Relaxed crystal structures

GeSi7 (R3m), relaxed in HSE06:
{"group": "R3m", "cell": {"a": 3.866, "c": 37.875}, "sites": [["Ge", "3a", 0, 0, 0], ["Si", "3a", 0, 0, 0.0635], ["Si", "3a", 0, 0, 0.2495], ["Si", "3a", 0, 0, 0.3115], ["Si", "3a", 0, 0, 0.5001], ["Si", "3a", 0, 0, 0.5623], ["Si", "3a", 0, 0, 0.7506], ["Si", "3a", 0, 0, 0.8128]]}
